Relaxed crystal structures

IrSbSe4 (C2/m), relaxed in r2SCAN+rVV10:
{"group": "C2/m", "cell": {"a": 13.192, "b": 3.764, "c": 6.516, "beta": 117.69}, "sites": [["Ir", "2a", 0, 0, 0], ["Sb", "2d", 0, 0.5, 0.5], ["Se", "4i", 0.1271, 0, 0.8128], ["Se", "4i", 0.3846, 0, 0.742]]}

IrSbSe4 (P21/c), relaxed in r2SCAN+rVV10:
{"group": "P2_1/c", "cell": {"a": 5.973, "b": 5.954, "c": 16.52, "beta": 105.82}, "sites": [["Ir", "2a", 0, 0, 0], ["Ir", "2d", 0.5, 0.5, 0], ["Sb", "4e", 0.7546, 0.0921, 0.234], ["Se", "4e", 0.5869, 0.1199, 0.9584], ["Se", "4e", 0.1494, 0.3832, 0.0431], ["Se", "4e", 1.0648, 0.9544, 0.1558], ["Se", "4e", 0.6839, 0.4667, 0.1539]]}

Sb3Te2S (P-3m1), relaxed in r2SCAN+rVV10:
{"group": "P-3m1", "cell": {"a": 4.177, "c": 24.051}, "sites": [["Sb", "2c", 0, 0, 0.1378], ["Sb", "2d", "1/3", "2/3", 0.2746], ["Sb", "2d", "1/3", "2/3", 0.5328], ["Te", "2c", 0, 0, 0.347], ["Te", "2d", "1/3", "2/3", 0.0657], ["S", "2d", "1/3", "2/3", 0.7936]]}

BiSbTe3 (R3m), relaxed in r2SCAN+rVV10:
{"group": "R3m", "cell": {"a": 4.338, "c": 31.251}, "sites": [["Bi", "3a", 0, 0, 0], ["Sb", "3a", 0, 0, 0.2046], ["Te", "3a", 0, 0, 0.3893], ["Te", "3a", 0, 0, 0.8181], ["Te", "3a", 0, 0, 0.6006]]}
